Relaxed crystal structures

CaPtGa2O5 (Pmmm), relaxed in r2SCAN:
{"group": "Pmmm", "cell": {"a": 3.243, "b": 3.234, "c": 11.184}, "sites": [["Ca", "1a", 0, 0, 0], ["Pt", "1g", 0, 0.5, 0.5], ["Ga", "2s", 0.5, 0, 0.283], ["O", "1f", 0.5, 0.5, 0], ["O", "2q", 0, 0, 0.2182], ["O", "2t", 0.5, 0.5, 0.384]]}

CaPtGa2O5 (P21/m), relaxed in r2SCAN:
{"group": "P2_1/m", "cell": {"a": 3.29, "b": 12.639, "c": 5.268, "beta": 83.83}, "sites": [["Pt", "2a", 0, 0, 0], ["Ca", "2e", 0.2855, 0.25, 1.003], ["O", "2e", 0.7661, 0.25, 0.6621], ["Ga", "4f", 0.7439, 0.1151, 0.5185], ["O", "4f", 0.7886, 0.1366, 0.173], ["O", "4f", 0.2177, 0.0624, 0.6507]]}

CaPtGa2O5 (Pnma), relaxed in r2SCAN:
{"group": "Pnma", "cell": {"a": 5.419, "b": 13.752, "c": 6.298}, "sites": [["Pt", "4a", 0, 0, 0], ["Ca", "4c", 0.1209, 0.25, 0.0449], ["O", "4c", 0.4919, 0.25, 0.8272], ["Ga", "8d", 0.5964, 0.1249, 0.8788], ["O", "8d", 0.2545, 0.0932, 0.8845], ["O", "8d", 0.8193, 0.1263, 0.0934]]}

CaPtGa2O5 (P21/m), relaxed in r2SCAN:
{"group": "P2_1/m", "cell": {"a": 3.14, "b": 11.941, "c": 5.452, "beta": 93.02}, "sites": [["Pt", "2a", 0, 0, 0], ["Ca", "2e", 0.7289, 0.25, 1.1083], ["O", "2e", 0.2635, 0.25, 0.4011], ["Ga", "4f", 0.2698, 0.1079, 0.5566], ["O", "4f", 0.7954, 0.1302, 0.7796], ["O", "4f", 0.7782, 0.0547, 0.329]]}

CaPtGa2O5 (Pnma), relaxed in r2SCAN:
{"group": "Pnma", "cell": {"a": 10.451, "b": 12.666, "c": 3.288}, "sites": [["Pt", "4a", 0, 0, 0], ["Ca", "4c", 0.0023, 0.25, 0.3154], ["O", "4c", 0.3321, 0.25, 0.7561], ["Ga", "8d", 0.2607, 0.1152, 0.811], ["O", "8d", 0.0882, 0.1375, 0.8485], ["O", "8d", 0.3268, 0.062, 0.3167]]}

CaPtGa2O5 (C2/m), relaxed in r2SCAN:
{"group": "C2/m", "cell": {"a": 22.675, "b": 3.112, "c": 5.861, "beta": 84.73}, "sites": [["Ga", "4i", 0.1768, 0, 0.4059], ["Ga", "4i", 0.6991, 0, 0.8884], ["O", "4i", 0.2104, 0, 0.6745], ["O", "4i", 0.2107, 0, 0.1122], ["O", "4i", 0.6161, 0, 0.9183], ["O", "4i", 0.6287, 0, 0.4373], ["Pt", "4i", 0.5648, 0, 0.2151], ["Ca", "4i", 0.0546, 0, 0.7406], ["O", "2b", 0, 0.5, 0], ["O", "2d", 0, 0.5, 0.5]]}

CaPtGa2O5 (P2/m), relaxed in r2SCAN:
{"group": "P2/m", "cell": {"a": 45.754, "b": 3.144, "c": 5.798, "beta": 86.94}, "sites": [["O", "1b", 0, 0.5, 0], ["O", "1f", 0, 0.5, 0.5], ["O", "2n", 0.0558, 0.5, 1.0217], ["O", "2n", 0.0643, 0.5, 0.4811], ["O", "2n", 0.1149, 0.5, 0.8797], ["O", "2n", 0.1279, 0.5, 0.4041], ["O", "2n", 0.1785, 0.5, 0.9706], ["O", "2n", 0.19, 0.5, 0.468], ["Pt", "2n", 0.0319, 0.5, 0.7417], ["Ca", "2m", 0.0288, 0, 0.2457], ["Pt", "2n", 0.0926, 0.5, 0.1881], ["Ca", "2m", 0.0928, 0, 0.6592], ["Pt", "2n", 0.1527, 0.5, 0.6892], ["Ca", "2m", 0.1576, 0, 0.2255], ["Pt", "2n", 0.2154, 0.5, 0.1591], ["Ca", "2m", 0.2113, 0, 0.7077], ["O", "2n", 0.2415, 0.5, 0.8686], ["O", "2n", 0.2485, 0.5, 0.3754], ["Ga", "2m", 0.271, 0, 0.3568], ["Ga", "2n", 0.2832, 0.5, 0.839], ["O", "2m", 0.2871, 0, 0.6337], ["O", "2m", 0.289, 0, 0.0698], ["Ga", "2n", 0.3488, 0.5, 0.567], ["Ga", "2m", 0.3321, 0, 0.0845], ["O", "2n", 0.33, 0.5, 0.2949], ["O", "2n", 0.3279, 0.5, 0.8517], ["O", "2m", 0.3739, 0, 0.0491], ["O", "2m", 0.3705, 0, 0.5648], ["Ga", "2n", 0.3954, 0.5, 0.0472], ["Ga", "2m", 0.4126, 0, 0.5225], ["O", "2n", 0.4139, 0.5, 0.319], ["O", "2n", 0.4164, 0.5, 0.7637], ["Ga", "2m", 0.4771, 0, 0.2601], ["Ga", "2n", 0.4594, 0.5, 0.7844], ["O", "2m", 0.4583, 0, 0.9886], ["O", "2m", 0.4557, 0, 0.543], ["O", "2n", 0.4986, 0.5, 0.2584]]}

CaPtGa2O5 (P21/m), relaxed in r2SCAN:
{"group": "P2_1/m", "cell": {"a": 11.883, "b": 3.1, "c": 5.875, "beta": 99.73}, "sites": [["Ga", "2e", 0.0953, 0.25, 0.9009], ["Ga", "2e", 0.1483, 0.75, 0.4316], ["O", "2e", 0.0818, 0.75, 0.6928], ["O", "2e", 0.0779, 0.75, 0.1241], ["O", "2e", 0.2659, 0.25, 0.9594], ["O", "2e", 0.2333, 0.25, 0.4623], ["Pt", "2e", 0.3556, 0.75, 0.1218], ["O", "2e", 0.4515, 0.25, 0.2871], ["Ca", "2e", 0.4015, 0.25, 0.6882]]}

CaPtGa2O5 (Pccn), relaxed in r2SCAN:
{"group": "Pccn", "cell": {"a": 12.676, "b": 3.298, "c": 10.377}, "sites": [["Pt", "4a", 0, 0, 0], ["Ca", "4c", 0.25, 0.25, -0.0066], ["O", "4d", 0.25, 0.75, 0.3316], ["Ga", "8e", 0.1151, 0.7935, 0.2593], ["O", "8e", 0.1362, 0.8133, 0.0856], ["O", "8e", 0.0634, 0.3005, 0.3273]]}

CaPtO2 (P4/mbm), relaxed in r2SCAN:
{"group": "P4/mbm", "cell": {"a": 5.587, "c": 3.491}, "sites": [["Pt", "2a", 0, 0, 0], ["Ca", "2c", 0, 0.5, 0.5], ["O", "4g", 0.19, 0.69, 0]]}

CaPtGa2O5 (P1), relaxed in r2SCAN:
{"group": "P1", "cell": {"a": 3.27, "b": 6.686, "c": 5.371, "alpha": 82.58, "beta": 81.07, "gamma": 100.72}, "sites": [["Pt", "1a", 0, 0, 0], ["Ca", "1a", 0.4894, 0.4772, 0.9225], ["Ga", "1a", 0.8567, 0.2305, 0.4784], ["Ga", "1a", 0.1757, 0.7775, 0.5234], ["O", "1a", 0.887, 0.2661, 0.1333], ["O", "1a", 0.086, 0.7382, 0.8804], ["O", "1a", 0.2724, 0.1146, 0.6225], ["O", "1a", 0.7487, 0.8646, 0.369], ["O", "1a", 1.0242, 0.4859, 0.5675]]}

CaPtGa2O5 (Cmcm), relaxed in r2SCAN:
{"group": "Cmcm", "cell": {"a": 5.249, "b": 10.697, "c": 8.948}, "sites": [["Ca", "4c", 0, 0.4376, 0.25], ["Pt", "4a", 0, 0, 0], ["Ga", "8f", 0, 0.2782, 0.5677], ["O", "4c", 0, 0.646, 0.25], ["O", "16h", 0.2433, 0.14, 0.5574]]}
